Relaxed structures from a DFT study of CHOH adsorbed on Mo(110) precovered with 1.7 PhEt per nm²

They can include metastable forms and reference structures, such as a clean host or a free molecule. Learned potentials proposed many of the starting structures, and made any amorphous part.

A slab (C25H32Mo100O), relaxed in rev-vdW-DF2 with the first 50 atoms held:
158
Lattice="13.6343 0 0 -4.5448 12.8545 0 0 0 25" pbc="T T F"
Mo 0 0 6
Mo 2.727 0 6
Mo 5.454 0 6
Mo 8.181 0 6
Mo 10.907 0 6
Mo -0.909 2.571 6
Mo 1.818 2.571 6
Mo 4.545 2.571 6
Mo 7.272 2.571 6
Mo 9.998 2.571 6
Mo -1.818 5.142 6
Mo 0.909 5.142 6
Mo 3.636 5.142 6
Mo 6.363 5.142 6
Mo 9.089 5.142 6
Mo -2.727 7.713 6
Mo 0 7.713 6
Mo 2.727 7.713 6
Mo 5.454 7.713 6
Mo 8.181 7.713 6
Mo -3.636 10.284 6
Mo -0.909 10.284 6
Mo 1.818 10.284 6
Mo 4.545 10.284 6
Mo 7.272 10.284 6
Mo 0.909 1.286 8.226
Mo 3.636 1.286 8.226
Mo 6.363 1.286 8.226
Mo 9.089 1.286 8.226
Mo 11.816 1.286 8.226
Mo 0 3.856 8.226
Mo 2.727 3.856 8.226
Mo 5.454 3.856 8.226
Mo 8.181 3.856 8.226
Mo 10.907 3.856 8.226
Mo -0.909 6.427 8.226
Mo 1.818 6.427 8.226
Mo 4.545 6.427 8.226
Mo 7.272 6.427 8.226
Mo 9.999 6.427 8.226
Mo -1.818 8.998 8.226
Mo 0.909 8.998 8.226
Mo 3.636 8.998 8.226
Mo 6.363 8.998 8.226
Mo 9.089 8.998 8.226
Mo -2.727 11.569 8.226
Mo 0 11.569 8.226
Mo 2.727 11.569 8.226
Mo 5.454 11.569 8.226
Mo 8.181 11.569 8.226
Mo 2.722 0.007 10.438
Mo 4.539 2.585 10.433
Mo 10.002 2.571 10.437
Mo 6.371 5.122 10.438
Mo 0.008 7.694 10.45
Mo 2.72 7.718 10.439
Mo -3.623 10.305 10.393
Mo 5.442 0.015 10.465
Mo 8.173 0 10.45
Mo 10.892 0.005 10.469
Mo -0.899 2.574 10.474
Mo 1.836 2.568 10.458
Mo 7.283 2.554 10.469
Mo 0.896 5.132 10.45
Mo 3.621 5.148 10.476
Mo 9.095 5.133 10.471
Mo 11.81 5.154 10.452
Mo 5.444 7.707 10.469
Mo 8.168 7.718 10.454
Mo 10.894 7.732 10.466
Mo -0.9 10.28 10.467
Mo 1.842 10.285 10.45
Mo 4.558 10.29 10.455
Mo 7.29 10.276 10.473
Mo -4.543 12.849 10.46
Mo 6.33 1.292 12.563
Mo 11.814 1.305 12.646
Mo 0.027 3.879 12.551
Mo 2.709 3.856 12.594
Mo 5.447 3.852 12.571
Mo -0.906 6.447 12.593
Mo 4.575 6.389 12.595
Mo 7.266 6.43 12.623
Mo 10.047 6.448 12.567
Mo -1.845 9.009 12.562
Mo 6.345 8.994 12.63
Mo 0.028 11.565 12.568
Mo 2.713 11.581 12.573
Mo 5.464 11.55 12.563
Mo 8.172 11.553 12.576
Mo 3.616 1.274 12.699
Mo 9.095 1.261 12.729
Mo 8.147 3.86 12.659
Mo 10.894 3.899 12.708
Mo 1.821 6.442 12.694
Mo 0.861 9.021 12.745
Mo 3.602 8.992 12.683
Mo 9.105 8.992 12.673
Mo -2.744 11.564 12.683
Mo 0.885 1.29 12.754
C 7.798 8.116 14.111
H 7.903 7.107 14.618
C 3.384 7.256 14.58
C -1.074 12.385 14.595
C 10.675 1.351 14.749
C 2.413 1.738 14.836
C 8.517 2.553 14.814
C 11.396 2.622 14.777
C 9.232 3.817 14.813
C 0.929 7.433 14.792
H -0.172 11.778 14.844
C 3.63 0.964 14.876
C 1.096 1.119 14.938
C 9.233 1.297 14.938
C 10.669 3.852 14.932
C 2.101 6.581 14.857
H 4.279 6.644 14.851
C 3.538 8.682 14.871
C 1.033 8.886 14.923
O 6.828 8.858 14.942
C 2.354 9.48 14.895
C -2.35 11.719 14.873
C -3.525 12.524 14.908
H 7.19 9.77 15.015
H 11.214 0.464 15.104
H 12.425 2.622 15.139
H -0.018 6.993 15.144
H 7.486 2.564 15.176
H 2.48 2.77 15.195
H 8.691 4.703 15.16
H 2.439 10.521 15.23
H 5.721 0.973 15.335
H 4.468 9.05 15.307
H -2.365 10.72 15.312
H 9.177 12.065 15.256
H 11.146 4.699 15.426
H 0.223 9.423 15.425
H 7.604 0.038 15.548
H 0.325 1.657 15.495
H 2.941 4.725 15.488
H 4.636 12.097 15.539
H 4.914 2.534 15.569
H 1.171 4.812 15.646
C 4.792 1.445 15.713
C 8.669 0.189 15.801
C 2.105 5.388 15.784
C 4.622 1.122 17.204
C 8.819 0.471 17.301
C 2.272 5.788 17.256
H 4.531 0.036 17.366
H 3.209 6.344 17.407
H 9.879 0.597 17.573
H 8.289 1.394 17.581
H 3.714 1.598 17.605
H 1.442 6.432 17.585
H 5.484 1.482 17.788
H 2.294 4.9 17.907
H 3.864 12.499 17.901

A slab (C25H32Mo100O), relaxed in rev-vdW-DF2 with the first 50 atoms held:
158
Lattice="13.6343 0 0 -4.5448 12.8545 0 0 0 25" pbc="T T F"
Mo 0 0 6
Mo 2.727 0 6
Mo 5.454 0 6
Mo 8.181 0 6
Mo 10.907 0 6
Mo -0.909 2.571 6
Mo 1.818 2.571 6
Mo 4.545 2.571 6
Mo 7.272 2.571 6
Mo 9.998 2.571 6
Mo -1.818 5.142 6
Mo 0.909 5.142 6
Mo 3.636 5.142 6
Mo 6.363 5.142 6
Mo 9.089 5.142 6
Mo -2.727 7.713 6
Mo 0 7.713 6
Mo 2.727 7.713 6
Mo 5.454 7.713 6
Mo 8.181 7.713 6
Mo -3.636 10.284 6
Mo -0.909 10.284 6
Mo 1.818 10.284 6
Mo 4.545 10.284 6
Mo 7.272 10.284 6
Mo 0.909 1.286 8.226
Mo 3.636 1.286 8.226
Mo 6.363 1.286 8.226
Mo 9.089 1.286 8.226
Mo 11.816 1.286 8.226
Mo 0 3.856 8.226
Mo 2.727 3.856 8.226
Mo 5.454 3.856 8.226
Mo 8.181 3.856 8.226
Mo 10.907 3.856 8.226
Mo -0.909 6.427 8.226
Mo 1.818 6.427 8.226
Mo 4.545 6.427 8.226
Mo 7.272 6.427 8.226
Mo 9.999 6.427 8.226
Mo -1.818 8.998 8.226
Mo 0.909 8.998 8.226
Mo 3.636 8.998 8.226
Mo 6.363 8.998 8.226
Mo 9.089 8.998 8.226
Mo -2.727 11.569 8.226
Mo 0 11.569 8.226
Mo 2.727 11.569 8.226
Mo 5.454 11.569 8.226
Mo 8.181 11.569 8.226
Mo 5.455 0.017 10.447
Mo 1.807 2.562 10.44
Mo 10.009 2.569 10.443
Mo 3.627 5.14 10.442
Mo 6.348 5.141 10.449
Mo -1.808 5.15 10.446
Mo 5.457 7.712 10.441
Mo 10.89 7.722 10.449
Mo -3.605 10.29 10.419
Mo -0.912 10.297 10.433
Mo 3.633 12.843 10.446
Mo 0.001 0 10.477
Mo 2.746 0.005 10.459
Mo 10.891 0.001 10.457
Mo 4.529 2.577 10.475
Mo 7.289 2.559 10.459
Mo 12.715 2.589 10.469
Mo 0.916 5.119 10.465
Mo 9.098 5.132 10.463
Mo 0.007 7.707 10.474
Mo 2.749 7.71 10.45
Mo 8.171 7.72 10.468
Mo 1.812 10.296 10.458
Mo 4.547 10.281 10.466
Mo 7.29 10.277 10.467
Mo 0.924 1.288 12.561
Mo 3.617 1.291 12.592
Mo 6.355 1.283 12.582
Mo 5.514 3.834 12.599
Mo 0.008 3.852 12.587
Mo 8.133 3.898 12.599
Mo -0.926 6.417 12.574
Mo 7.302 6.43 12.604
Mo 10.055 6.408 12.56
Mo 0.936 8.983 12.576
Mo 3.606 9.014 12.589
Mo 6.313 8.993 12.631
Mo 2.729 11.572 12.572
Mo 5.463 11.575 12.596
Mo 8.17 11.56 12.57
Mo 9.104 1.286 12.68
Mo 10.901 3.829 12.7
Mo 2.746 3.868 12.701
Mo 4.513 6.422 12.665
Mo -1.833 9.02 12.68
Mo 9.081 8.998 12.685
Mo -0.02 11.571 12.679
Mo 11.843 1.272 12.766
Mo 1.776 6.441 12.753
Mo -2.75 11.575 12.76
C 7.749 8.123 14.107
C 9.262 3.031 14.582
C 4.364 4.719 14.581
H 7.868 7.12 14.625
C -0.253 9.687 14.584
C 10.249 0.785 14.837
H 8.377 3.668 14.83
H 5.265 4.109 14.837
C 1.92 4.894 14.846
H 0.635 9.057 14.83
C 9.052 1.596 14.851
C 11.699 2.814 14.94
C 10.549 3.659 14.892
C 3.087 4.041 14.869
C 4.518 6.146 14.858
C 2.016 6.345 14.936
C 3.337 6.948 14.867
O 6.744 8.853 14.913
C -1.548 9.045 14.859
C -2.691 9.926 14.853
C -0.063 11.113 14.868
C -1.225 11.941 14.926
C 11.577 1.373 14.959
H 7.078 9.776 14.991
C -2.555 11.372 14.955
H 6.929 1.611 15.215
H 0.984 4.457 15.218
H -0.938 6.991 15.152
H 3.427 7.993 15.192
H 9.99 9.5 15.191
H 5.602 12.598 15.175
H 3.431 0.111 15.287
H -0.992 3.237 15.299
H 5.444 6.537 15.283
H 0.868 11.455 15.324
H 12.37 0.787 15.428
H 3.919 2.158 15.432
H 10.579 4.648 15.354
H -3.355 11.939 15.437
H 7.73 0.061 15.546
H 1.226 6.885 15.462
H 11.001 7.329 15.531
H 2.157 2.265 15.641
C -1.612 7.742 15.625
C 7.847 1.155 15.652
C 3.101 2.826 15.768
C 7.942 1.539 17.135
C -1.238 7.9 17.105
C 3.311 3.189 17.245
H -0.214 8.288 17.216
H 8.026 2.63 17.255
H 4.263 3.725 17.386
H 8.827 1.079 17.601
H 2.502 3.841 17.608
H -1.296 6.936 17.633
H -1.919 8.607 17.603
H 7.05 1.204 17.686
H 3.332 2.286 17.875

A slab (C25H32Mo100O), relaxed in rev-vdW-DF2 with the first 50 atoms held:
158
Lattice="13.6343 0 0 -4.5448 12.8545 0 0 0 25" pbc="T T F"
Mo 0 0 6
Mo 2.727 0 6
Mo 5.454 0 6
Mo 8.181 0 6
Mo 10.907 0 6
Mo -0.909 2.571 6
Mo 1.818 2.571 6
Mo 4.545 2.571 6
Mo 7.272 2.571 6
Mo 9.998 2.571 6
Mo -1.818 5.142 6
Mo 0.909 5.142 6
Mo 3.636 5.142 6
Mo 6.363 5.142 6
Mo 9.089 5.142 6
Mo -2.727 7.713 6
Mo 0 7.713 6
Mo 2.727 7.713 6
Mo 5.454 7.713 6
Mo 8.181 7.713 6
Mo -3.636 10.284 6
Mo -0.909 10.284 6
Mo 1.818 10.284 6
Mo 4.545 10.284 6
Mo 7.272 10.284 6
Mo 0.909 1.286 8.226
Mo 3.636 1.286 8.226
Mo 6.363 1.286 8.226
Mo 9.089 1.286 8.226
Mo 11.816 1.286 8.226
Mo 0 3.856 8.226
Mo 2.727 3.856 8.226
Mo 5.454 3.856 8.226
Mo 8.181 3.856 8.226
Mo 10.907 3.856 8.226
Mo -0.909 6.427 8.226
Mo 1.818 6.427 8.226
Mo 4.545 6.427 8.226
Mo 7.272 6.427 8.226
Mo 9.999 6.427 8.226
Mo -1.818 8.998 8.226
Mo 0.909 8.998 8.226
Mo 3.636 8.998 8.226
Mo 6.363 8.998 8.226
Mo 9.089 8.998 8.226
Mo -2.727 11.569 8.226
Mo 0 11.569 8.226
Mo 2.727 11.569 8.226
Mo 5.454 11.569 8.226
Mo 8.181 11.569 8.226
Mo -0.907 2.569 10.445
Mo 7.282 2.566 10.434
Mo 3.618 5.148 10.45
Mo 0.933 5.16 10.397
Mo 2.739 7.717 10.442
Mo 8.183 7.695 10.449
Mo -3.63 10.275 10.446
Mo 4.56 10.286 10.441
Mo 0.91 12.834 10.447
Mo 6.338 12.85 10.44
Mo 2.734 0.009 10.452
Mo 1.818 2.575 10.47
Mo 4.557 2.561 10.459
Mo 9.996 2.58 10.467
Mo -1.796 5.137 10.469
Mo 6.364 5.145 10.476
Mo 9.115 5.14 10.454
Mo -0.003 7.716 10.479
Mo 5.454 7.725 10.463
Mo 10.894 7.71 10.461
Mo -0.919 10.303 10.456
Mo 1.833 10.276 10.471
Mo 7.289 10.267 10.474
Mo -4.536 12.84 10.468
Mo 3.617 12.85 10.462
Mo 0.969 1.289 12.606
Mo 3.637 1.284 12.579
Mo 11.847 1.294 12.613
Mo 0.025 3.848 12.623
Mo 2.74 3.841 12.595
Mo 5.428 3.869 12.574
Mo -0.905 6.39 12.573
Mo 7.3 6.431 12.573
Mo 10.025 6.41 12.582
Mo 0.886 9.018 12.58
Mo 6.381 8.977 12.586
Mo 5.462 11.545 12.568
Mo 0.016 11.566 12.584
Mo 2.757 11.556 12.588
Mo 8.144 11.606 12.594
Mo 9.109 1.239 12.723
Mo 6.374 1.28 12.681
Mo 8.21 3.825 12.689
Mo 10.95 3.834 12.654
Mo 1.839 6.405 12.696
Mo 4.586 6.404 12.749
Mo 3.64 8.981 12.692
Mo 9.115 8.998 12.693
Mo -2.735 11.559 12.696
Mo -1.782 8.97 12.76
C 12.421 2.865 14.127
H 12.504 1.707 14.38
C 6.601 3.088 14.569
C 2.037 8.183 14.573
C 9.34 10.825 14.591
H 5.711 3.718 14.815
H 1.15 8.812 14.826
C -1.854 10.619 14.835
H 8.45 11.45 14.848
C 7.567 0.829 14.882
C 8.898 1.403 14.924
C 6.406 1.664 14.863
C 9.033 2.848 14.873
C 7.894 3.728 14.867
C 3.067 5.962 14.854
C 4.388 6.563 14.937
C 1.857 6.748 14.866
C 4.488 8.012 14.883
C 10.34 8.58 14.906
C 3.316 8.833 14.876
C -1.97 9.169 14.942
C 9.166 9.397 14.877
C -3.007 11.485 14.873
H 9.98 3.256 15.239
H 2.985 4.923 15.204
H 7.291 5.778 15.194
H 5.429 8.458 15.229
H -0.898 11.051 15.17
H 2.912 12.648 15.225
H 0.82 0.613 15.325
H 5.481 1.326 15.335
H -0.253 6.654 15.307
H 10.247 7.546 15.258
H 8.247 9.044 15.35
H 3.336 9.819 15.344
H 9.709 0.823 15.373
H -1.251 4.316 15.386
H 5.179 6.007 15.443
H -1.171 8.62 15.445
O 12.27 3.346 15.452
H 2.554 0.377 15.589
H 8.972 5.418 15.606
C 7.946 5.012 15.665
H 0.67 5.194 15.71
C 0.707 6.297 15.739
C -2.975 12.745 15.71
C 7.537 4.818 17.131
H 6.506 4.44 17.21
C 0.838 6.78 17.19
H 0.85 7.88 17.244
C -3.254 12.469 17.194
H -4.248 12.016 17.329
H 8.199 4.089 17.623
H 1.774 6.413 17.638
H -2.507 11.775 17.61
H 7.594 5.766 17.687
H 1.322 0.546 17.778
H 0 6.419 17.805

A slab (C25H32Mo100O), relaxed in rev-vdW-DF2 with the first 50 atoms held:
158
Lattice="13.6343 0 0 -4.5448 12.8545 0 0 0 25" pbc="T T F"
Mo 0 0 6
Mo 2.727 0 6
Mo 5.454 0 6
Mo 8.181 0 6
Mo 10.907 0 6
Mo -0.909 2.571 6
Mo 1.818 2.571 6
Mo 4.545 2.571 6
Mo 7.272 2.571 6
Mo 9.998 2.571 6
Mo -1.818 5.142 6
Mo 0.909 5.142 6
Mo 3.636 5.142 6
Mo 6.363 5.142 6
Mo 9.089 5.142 6
Mo -2.727 7.713 6
Mo 0 7.713 6
Mo 2.727 7.713 6
Mo 5.454 7.713 6
Mo 8.181 7.713 6
Mo -3.636 10.284 6
Mo -0.909 10.284 6
Mo 1.818 10.284 6
Mo 4.545 10.284 6
Mo 7.272 10.284 6
Mo 0.909 1.286 8.226
Mo 3.636 1.286 8.226
Mo 6.363 1.286 8.226
Mo 9.089 1.286 8.226
Mo 11.816 1.286 8.226
Mo 0 3.856 8.226
Mo 2.727 3.856 8.226
Mo 5.454 3.856 8.226
Mo 8.181 3.856 8.226
Mo 10.907 3.856 8.226
Mo -0.909 6.427 8.226
Mo 1.818 6.427 8.226
Mo 4.545 6.427 8.226
Mo 7.272 6.427 8.226
Mo 9.999 6.427 8.226
Mo -1.818 8.998 8.226
Mo 0.909 8.998 8.226
Mo 3.636 8.998 8.226
Mo 6.363 8.998 8.226
Mo 9.089 8.998 8.226
Mo -2.727 11.569 8.226
Mo 0 11.569 8.226
Mo 2.727 11.569 8.226
Mo 5.454 11.569 8.226
Mo 8.181 11.569 8.226
Mo 2.729 0.015 10.441
Mo 4.543 2.586 10.441
Mo 9.995 2.579 10.436
Mo 0.892 5.134 10.446
Mo 6.382 5.118 10.45
Mo -1.824 5.159 10.448
Mo 2.72 7.72 10.441
Mo -3.621 10.298 10.396
Mo 3.618 12.849 10.446
Mo 5.442 0.019 10.469
Mo 10.892 0.007 10.464
Mo -0.9 2.569 10.474
Mo 1.83 2.571 10.461
Mo 7.28 2.554 10.467
Mo 9.103 5.138 10.465
Mo 3.619 5.15 10.47
Mo 0.006 7.697 10.453
Mo 5.442 7.711 10.463
Mo 8.169 7.717 10.46
Mo 10.894 7.728 10.472
Mo -0.902 10.283 10.475
Mo 1.837 10.285 10.452
Mo 4.553 10.293 10.452
Mo 7.282 10.281 10.477
Mo -4.529 12.836 10.455
Mo 6.345 1.314 12.59
Mo 11.833 1.256 12.58
Mo 0.001 3.875 12.567
Mo 2.71 3.861 12.588
Mo 5.432 3.866 12.573
Mo -0.911 6.431 12.593
Mo 4.57 6.393 12.592
Mo 7.257 6.45 12.62
Mo 10.038 6.413 12.585
Mo -1.849 8.995 12.573
Mo 6.33 9.007 12.627
Mo 0.015 11.557 12.576
Mo 2.713 11.584 12.569
Mo 5.45 11.578 12.583
Mo 8.164 11.571 12.586
Mo 0.875 1.311 12.75
Mo 3.613 1.287 12.697
Mo 9.089 1.293 12.688
Mo 8.148 3.89 12.744
Mo 10.886 3.859 12.692
Mo 1.82 6.442 12.696
Mo 0.864 9.023 12.749
Mo 3.605 8.994 12.684
Mo 9.1 8.991 12.663
Mo -2.746 11.568 12.692
C 7.79 8.132 14.111
C 10.642 2.009 14.582
H 7.885 7.129 14.63
C 3.391 7.239 14.58
C -1.185 12.271 14.589
H 11.519 1.367 14.837
C 8.203 2.243 14.827
H 4.284 6.619 14.844
C 0.941 7.434 14.805
H -0.302 11.639 14.842
C 3.552 0.841 14.879
C 1.058 1.109 14.944
C 9.348 1.363 14.861
C 2.392 1.674 14.917
C 10.832 3.434 14.877
C 8.337 3.691 14.94
C 9.669 4.262 14.919
C 2.105 6.572 14.859
C 3.558 8.664 14.871
C 1.056 8.885 14.929
O 6.827 8.89 14.936
C 2.382 9.471 14.895
C -2.482 11.635 14.873
C -3.621 12.517 14.852
H 7.187 9.805 14.989
H 7.244 1.821 15.164
H -0.008 7.001 15.159
H -1.855 9.603 15.231
H 2.472 10.511 15.232
H 9.053 12.096 15.183
H 4.477 1.182 15.35
H 2.504 2.698 15.279
H 11.757 3.777 15.348
H 9.78 5.292 15.277
H 4.493 9.024 15.302
H 5.489 12.217 15.268
H 0.263 1.68 15.431
H 7.531 4.255 15.414
H 0.261 9.427 15.445
H 2.931 4.705 15.476
H 1.161 4.801 15.624
H 10.083 9.918 15.58
H 3.763 12.49 15.578
C 9.306 0.095 15.684
C -2.541 10.355 15.676
C 2.097 5.37 15.774
C 9.623 0.338 17.166
C -2.186 10.566 17.155
H 10.63 0.765 17.289
C 2.254 5.757 17.251
H -1.167 10.97 17.266
H 3.192 6.308 17.415
H 8.903 1.043 17.609
H 1.424 6.402 17.576
H -2.881 11.28 17.624
H -2.24 9.618 17.712
H 5.035 12.253 17.738
H 2.265 4.864 17.895

A slab (C24H30Mo100), relaxed in rev-vdW-DF2 with the first 50 atoms held:
154
Lattice="13.6343 0 0 -4.5448 12.8545 0 0 0 25" pbc="T T F"
Mo 0 0 6
Mo 2.727 0 6
Mo 5.454 0 6
Mo 8.181 0 6
Mo 10.907 0 6
Mo -0.909 2.571 6
Mo 1.818 2.571 6
Mo 4.545 2.571 6
Mo 7.272 2.571 6
Mo 9.998 2.571 6
Mo -1.818 5.142 6
Mo 0.909 5.142 6
Mo 3.636 5.142 6
Mo 6.363 5.142 6
Mo 9.089 5.142 6
Mo -2.727 7.713 6
Mo 0 7.713 6
Mo 2.727 7.713 6
Mo 5.454 7.713 6
Mo 8.181 7.713 6
Mo -3.636 10.284 6
Mo -0.909 10.284 6
Mo 1.818 10.284 6
Mo 4.545 10.284 6
Mo 7.272 10.284 6
Mo 0.909 1.286 8.226
Mo 3.636 1.286 8.226
Mo 6.363 1.286 8.226
Mo 9.089 1.286 8.226
Mo 11.816 1.286 8.226
Mo 0 3.856 8.226
Mo 2.727 3.856 8.226
Mo 5.454 3.856 8.226
Mo 8.181 3.856 8.226
Mo 10.907 3.856 8.226
Mo -0.909 6.427 8.226
Mo 1.818 6.427 8.226
Mo 4.545 6.427 8.226
Mo 7.272 6.427 8.226
Mo 9.999 6.427 8.226
Mo -1.818 8.998 8.226
Mo 0.909 8.998 8.226
Mo 3.636 8.998 8.226
Mo 6.363 8.998 8.226
Mo 9.089 8.998 8.226
Mo -2.727 11.569 8.226
Mo 0 11.569 8.226
Mo 2.727 11.569 8.226
Mo 5.454 11.569 8.226
Mo 8.181 11.569 8.226
Mo 5.453 0.016 10.445
Mo 1.809 2.564 10.439
Mo 10.009 2.571 10.442
Mo -1.809 5.15 10.448
Mo 3.628 5.144 10.443
Mo 2.747 7.708 10.448
Mo 5.454 7.722 10.444
Mo 10.898 7.709 10.438
Mo -0.912 10.295 10.436
Mo 3.631 12.843 10.449
Mo 0 0.004 10.476
Mo 10.892 0.005 10.452
Mo 4.529 2.577 10.473
Mo 7.286 2.563 10.458
Mo 12.715 2.591 10.466
Mo 0.916 5.121 10.469
Mo 9.095 5.139 10.465
Mo 6.346 5.151 10.454
Mo 0.007 7.706 10.476
Mo 8.175 7.717 10.46
Mo -3.624 10.272 10.456
Mo 1.812 10.293 10.463
Mo 4.545 10.283 10.469
Mo 7.271 10.287 10.453
Mo -1.805 12.852 10.455
Mo 0.923 1.292 12.559
Mo 3.615 1.291 12.584
Mo 6.351 1.278 12.582
Mo 5.508 3.825 12.6
Mo 0.002 3.852 12.588
Mo 8.126 3.902 12.606
Mo -0.941 6.418 12.571
Mo 7.281 6.441 12.588
Mo 9.989 6.436 12.566
Mo 0.934 8.974 12.58
Mo 3.631 9.013 12.591
Mo 6.368 8.995 12.591
Mo 9.071 9.015 12.595
Mo 2.724 11.568 12.573
Mo 5.468 11.556 12.598
Mo 8.166 11.557 12.571
Mo 9.1 1.286 12.673
Mo 10.899 3.838 12.692
Mo 2.741 3.871 12.703
Mo 4.53 6.431 12.68
Mo -1.829 9.009 12.675
Mo -0.027 11.569 12.682
Mo 11.838 1.274 12.758
Mo 1.785 6.444 12.751
Mo -2.747 11.588 12.763
C 9.247 3.007 14.578
C 4.343 4.677 14.582
C -0.286 9.647 14.586
C 10.245 0.766 14.829
C 9.047 1.573 14.848
H 8.361 3.643 14.832
H 5.237 4.054 14.837
C 1.903 4.881 14.848
H 0.597 9.013 14.836
C -2.726 9.892 14.833
C 11.572 1.359 14.949
C 11.687 2.801 14.931
C 10.533 3.641 14.88
C 3.06 4.015 14.872
C 4.516 6.102 14.868
C 2.016 6.33 14.937
C 3.344 6.919 14.877
C -1.583 9.011 14.856
C -0.09 11.074 14.866
C -1.252 11.902 14.931
C -2.584 11.338 14.952
H -0.97 6.956 15.124
H 6.92 1.573 15.197
H 0.96 4.454 15.214
H 3.441 7.96 15.208
H 9.946 9.47 15.158
H 5.605 12.578 15.164
H 3.405 0.069 15.3
H -1.008 3.229 15.293
H 10.557 4.63 15.345
H 5.445 6.468 15.309
H 0.837 11.408 15.337
H 12.364 0.776 15.425
H 3.869 2.116 15.415
H -3.386 11.905 15.43
H 7.729 0.027 15.53
H 1.229 6.878 15.46
H 10.964 7.284 15.499
C 7.838 1.122 15.638
H 2.108 2.242 15.624
C -1.651 7.699 15.603
C 3.059 2.79 15.758
C 7.92 1.504 17.122
C -1.283 7.836 17.087
H 7.995 2.595 17.245
C 3.273 3.134 17.239
H -0.261 8.227 17.209
H 4.231 3.656 17.386
H 8.805 1.05 17.593
H 2.472 3.792 17.61
H -1.34 6.864 17.6
H -1.97 8.532 17.592
H 7.027 1.161 17.667
H 3.283 2.224 17.858
